Relaxed structures: I4/mcm Ta2Si(101) on Pnma PtSi(101)

6 cells of Ta2Si(101) on 5 of PtSi(101), with [10-1] along [10-1]; the film is strained by +2.6% and −2.3% in the plane and +0.3% along its normal. The learned potential PET-MAD placed the film on the substrate, for up to three pairs of terminations. DFT then relaxed up to 6 Å on each side of the interface, with the rest of the substrate held and the rest of the film rigid, and the same atoms of each slab alone.

The interface (60 Pt, 96 Si and 72 Ta atoms), relaxed in r2SCAN+rVV10:
228
Lattice="0 8.1648 0 -18.0307 0 0 0 0 35.84" pbc="T T F"
Si -17.13 5.942 6.664
Si -13.524 5.942 6.664
Si -9.918 5.942 6.664
Si -6.311 5.942 6.664
Si -2.705 5.942 6.664
Pt -17.131 0.203 6.795
Pt -13.525 0.203 6.795
Pt -9.918 0.203 6.795
Pt -6.312 0.203 6.795
Pt -2.706 0.203 6.795
Pt -15.332 4.354 6.759
Pt -11.726 4.354 6.759
Pt -8.12 4.354 6.759
Pt -4.514 4.354 6.759
Pt -0.908 4.354 6.759
Si -17.132 2.577 7.325
Si -13.526 2.577 7.325
Si -9.919 2.577 7.325
Si -6.313 2.577 7.325
Si -2.707 2.577 7.325
Si -15.326 0.484 8.23
Si -11.72 0.484 8.23
Si -8.114 0.484 8.23
Si -4.508 0.484 8.23
Si -0.901 0.484 8.23
Si -15.318 5.231 8.903
Si -11.712 5.231 8.903
Si -8.106 5.231 8.903
Si -4.5 5.231 8.903
Si -0.893 5.231 8.903
Pt -15.333 2.79 9.158
Pt -11.727 2.79 9.158
Pt -8.121 2.79 9.158
Pt -4.515 2.79 9.158
Pt -0.909 2.79 9.158
Pt -17.12 6.804 9.187
Pt -13.514 6.804 9.187
Pt -9.908 6.804 9.187
Pt -6.302 6.804 9.187
Pt -2.695 6.804 9.187
Pt -15.321 0.395 10.681
Pt -11.715 0.395 10.681
Pt -8.108 0.395 10.681
Pt -4.502 0.395 10.681
Pt -0.896 0.395 10.681
Pt -17.135 4.449 10.742
Pt -13.529 4.449 10.742
Pt -9.922 4.449 10.742
Pt -6.316 4.449 10.742
Pt -2.71 4.449 10.742
Si -17.126 2.035 10.859
Si -13.52 2.035 10.859
Si -9.914 2.035 10.859
Si -6.308 2.035 10.859
Si -2.702 2.035 10.859
Si -17.129 6.823 11.561
Si -13.523 6.823 11.561
Si -9.917 6.823 11.561
Si -6.311 6.823 11.561
Si -2.705 6.823 11.561
Si -15.326 4.743 12.332
Si -11.72 4.743 12.332
Si -8.114 4.743 12.332
Si -4.508 4.743 12.332
Si -0.901 4.743 12.332
Si -11.717 1.394 12.973
Si -8.123 1.405 13.048
Si -4.492 1.37 12.997
Si -0.899 1.391 13.05
Si -15.304 1.407 13.105
Pt -11.697 7.106 13.13
Pt -8.125 7.159 13.141
Pt -0.917 7.153 13.147
Pt -17.117 3.041 13.216
Pt -9.935 3.046 13.193
Pt -6.29 3.013 13.203
Pt -2.672 3.021 13.192
Pt -13.535 3.072 13.196
Pt -4.532 7.117 13.171
Pt -15.304 7.186 13.158
Pt -17.177 0.698 14.733
Pt -9.97 0.71 14.714
Pt -13.323 0.753 14.672
Pt -4.47 4.657 14.722
Pt -8.089 4.819 14.693
Pt -0.864 4.826 14.704
Pt -15.371 4.853 14.726
Pt -2.777 0.614 14.795
Pt -6.301 0.693 14.755
Pt -11.726 4.723 14.762
Si -6.298 6.408 14.922
Si -13.518 6.45 14.878
Si -9.907 6.415 14.95
Si -17.142 6.468 14.96
Si -2.675 6.427 15.101
Si -2.869 2.99 15.627
Si -17.115 3.012 15.695
Si -13.358 2.976 15.693
Si -10.053 3.058 15.665
Si -6.235 3.067 15.687
Si -8.14 0.957 16.379
Si -0.975 0.966 16.402
Si -4.549 1.089 16.738
Si -11.689 0.984 16.754
Si -4.465 5.733 16.775
Si -11.835 5.793 16.973
Pt -13.585 7.491 17.03
Pt -1.041 3.313 17.087
Pt -15.196 3.401 17.108
Pt -8.198 3.39 17.09
Si -0.926 5.653 17.114
Si -15.324 5.87 17.058
Pt -6.211 7.416 17.138
Pt -9.875 7.503 17.125
Pt -17.295 7.465 17.203
Si -8.13 5.815 17.319
Si -15.529 0.941 17.363
Pt -11.737 3.28 17.616
Pt -2.673 7.264 17.597
Pt -5.635 2.939 18.06
Ta -7.76 1.228 18.959
Ta -1.52 1.412 19.015
Ta -13.561 1.47 18.978
Ta -16.851 5.238 19.035
Ta -10.366 5.574 19.034
Si -9.739 2.934 19.148
Si -3.621 2.98 19.213
Ta -4.66 5.518 19.169
Si -15.847 2.82 19.287
Si -12.72 7.027 19.25
Si -0.705 7.047 19.275
Si -6.824 6.94 19.358
Ta -4.682 0.483 19.495
Ta -13.717 4.53 19.547
Ta -10.639 0.431 19.603
Ta -1.637 4.537 19.626
Ta -7.621 4.465 19.713
Ta -16.623 0.384 19.796
Ta -11.773 2.935 20.874
Ta -14.71 6.932 20.945
Ta -2.789 7.001 20.889
Ta -17.785 2.878 20.959
Ta -5.681 2.907 20.966
Ta -8.76 7.016 21.015
Si -12.685 0.44 21.209
Si -6.656 0.446 21.217
Si -15.7 4.489 21.221
Si -0.705 0.409 21.272
Si -9.692 4.502 21.253
Si -3.656 4.501 21.278
Ta -14.726 2.055 21.543
Ta -8.724 2.075 21.522
Ta -2.736 2.057 21.544
Ta -17.738 6.145 21.568
Ta -5.741 6.143 21.623
Ta -11.727 6.151 21.551
Ta -10.659 0.45 22.857
Ta -4.643 0.443 22.876
Ta -16.675 0.464 22.887
Ta -13.661 4.519 22.857
Ta -7.673 4.519 22.894
Ta -1.633 4.529 22.88
Si -12.704 2.066 23.184
Si -6.698 2.063 23.199
Si -0.703 2.064 23.214
Si -15.71 6.148 23.203
Si -9.716 6.136 23.225
Si -3.677 6.15 23.204
Ta -16.685 3.705 23.529
Ta -10.681 3.697 23.515
Ta -13.668 7.79 23.515
Ta -7.673 7.801 23.528
Ta -1.659 7.785 23.537
Ta -4.655 3.703 23.553
Ta -14.781 2.056 24.812
Ta -8.771 2.056 24.812
Ta -2.761 2.056 24.812
Ta -17.787 6.139 24.812
Ta -11.776 6.139 24.812
Ta -5.766 6.139 24.812
Si -12.723 3.672 25.163
Si -6.712 3.672 25.163
Si -0.702 3.672 25.163
Si -15.728 7.755 25.163
Si -9.717 7.755 25.163
Si -3.707 7.755 25.163
Ta -17.789 1.19 25.513
Ta -11.779 1.19 25.513
Ta -5.769 1.19 25.513
Ta -14.784 5.272 25.513
Ta -8.774 5.272 25.513
Ta -2.764 5.272 25.513
Ta -16.68 3.66 26.774
Ta -10.67 3.66 26.774
Ta -4.66 3.66 26.774
Ta -13.675 7.742 26.774
Ta -7.665 7.742 26.774
Ta -1.654 7.742 26.774
Si -15.738 1.23 27.082
Si -9.727 1.23 27.082
Si -3.717 1.23 27.082
Si -12.733 5.312 27.082
Si -6.722 5.312 27.082
Si -0.712 5.312 27.082
Ta -13.663 2.803 27.448
Ta -7.652 2.803 27.448
Ta -1.642 2.803 27.448
Ta -16.668 6.886 27.448
Ta -10.658 6.886 27.448
Ta -4.647 6.886 27.448
Ta -17.811 1.136 28.603
Ta -11.801 1.136 28.603
Ta -5.79 1.136 28.603
Ta -14.806 5.218 28.603
Ta -8.796 5.218 28.603
Ta -2.785 5.218 28.603
Ta -14.715 0.178 29.154
Ta -8.705 0.178 29.154
Ta -2.695 0.178 29.154
Si -15.684 2.694 29.237
Si -9.673 2.694 29.237
Si -3.663 2.694 29.237
Ta -17.72 4.26 29.154
Ta -11.71 4.26 29.154
Ta -5.7 4.26 29.154
Si -12.678 6.776 29.237
Si -6.668 6.776 29.237
Si -0.658 6.776 29.237

The strained slab of I4/mcm Ta2Si(101) alone (36 Si and 72 Ta atoms), relaxed in r2SCAN+rVV10:
108
Lattice="0 8.1648 0 -18.0307 0 0 0 0 24" pbc="T T F"
Si -15.727 2.949 6.914
Si -9.716 2.949 6.913
Si -3.706 2.949 6.914
Si -12.722 7.031 6.914
Si -6.711 7.031 6.914
Si -0.701 7.031 6.914
Ta -13.704 1.371 6.997
Ta -7.694 1.369 6.997
Ta -1.683 1.37 6.997
Ta -16.707 5.454 6.997
Ta -10.699 5.452 6.997
Ta -4.687 5.453 6.997
Ta -16.635 0.453 7.522
Ta -10.624 0.453 7.523
Ta -4.614 0.453 7.523
Ta -13.629 4.535 7.522
Ta -7.619 4.535 7.523
Ta -1.609 4.535 7.522
Ta -17.753 2.906 8.683
Ta -11.742 2.906 8.683
Ta -5.732 2.906 8.683
Ta -14.747 6.988 8.684
Ta -8.737 6.988 8.683
Ta -2.727 6.988 8.683
Si -12.672 0.406 9.072
Si -6.662 0.406 9.073
Si -0.652 0.406 9.072
Si -15.678 4.488 9.073
Si -9.667 4.489 9.072
Si -3.657 4.488 9.073
Ta -14.744 2.042 9.373
Ta -8.734 2.043 9.373
Ta -2.723 2.042 9.373
Ta -17.749 6.125 9.373
Ta -11.739 6.125 9.373
Ta -5.729 6.125 9.373
Ta -16.651 0.421 10.696
Ta -10.64 0.421 10.696
Ta -4.63 0.421 10.696
Ta -13.646 4.504 10.696
Ta -7.635 4.504 10.696
Ta -1.625 4.504 10.696
Si -12.692 2.044 10.998
Si -6.681 2.044 10.998
Si -0.671 2.044 10.998
Si -15.697 6.126 10.998
Si -9.686 6.126 10.998
Si -3.676 6.126 10.998
Ta -16.67 3.679 11.349
Ta -10.66 3.679 11.349
Ta -4.65 3.679 11.349
Ta -13.665 7.761 11.349
Ta -7.655 7.761 11.349
Ta -1.645 7.761 11.349
Ta -14.769 2.028 12.623
Ta -8.759 2.028 12.623
Ta -2.748 2.028 12.623
Ta -17.774 6.111 12.623
Ta -11.764 6.111 12.623
Ta -5.754 6.111 12.623
Si -12.71 3.644 12.973
Si -6.7 3.644 12.973
Si -0.69 3.644 12.973
Si -15.715 7.726 12.973
Si -9.705 7.726 12.973
Si -3.695 7.726 12.973
Ta -17.777 1.161 13.324
Ta -11.767 1.161 13.324
Ta -5.756 1.161 13.324
Ta -14.772 5.244 13.324
Ta -8.761 5.244 13.324
Ta -2.751 5.244 13.324
Ta -16.667 3.632 14.585
Ta -10.657 3.632 14.585
Ta -4.647 3.632 14.585
Ta -13.662 7.714 14.585
Ta -7.652 7.714 14.585
Ta -1.642 7.714 14.585
Si -15.725 1.202 14.893
Si -9.715 1.202 14.893
Si -3.705 1.202 14.893
Si -12.72 5.284 14.893
Si -6.71 5.284 14.893
Si -0.7 5.284 14.893
Ta -13.65 2.775 15.259
Ta -7.64 2.775 15.259
Ta -1.63 2.775 15.259
Ta -16.655 6.857 15.259
Ta -10.645 6.857 15.259
Ta -4.635 6.857 15.259
Ta -17.799 1.108 16.414
Ta -11.788 1.108 16.414
Ta -5.778 1.108 16.414
Ta -14.793 5.19 16.414
Ta -8.783 5.19 16.414
Ta -2.773 5.19 16.414
Ta -14.703 0.15 16.965
Ta -8.693 0.15 16.965
Ta -2.682 0.15 16.965
Si -15.671 2.666 17.048
Si -9.661 2.666 17.048
Si -3.651 2.666 17.048
Ta -17.708 4.232 16.965
Ta -11.698 4.232 16.965
Ta -5.687 4.232 16.965
Si -12.666 6.748 17.048
Si -6.656 6.748 17.048
Si -0.645 6.748 17.048
